Relaxed crystal structures

FeIr3 (Pm-3m), relaxed in r2SCAN:
{"group": "Pm-3m", "cell": {"a": 3.806}, "sites": [["Fe", "1a", 0, 0, 0], ["Ir", "3c", 0, 0.5, 0.5]]}

MoPt3 (Pm-3m), relaxed in r2SCAN:
{"group": "Pm-3m", "cell": {"a": 3.95}, "sites": [["Mo", "1a", 0, 0, 0], ["Pt", "3c", 0, 0.5, 0.5]]}
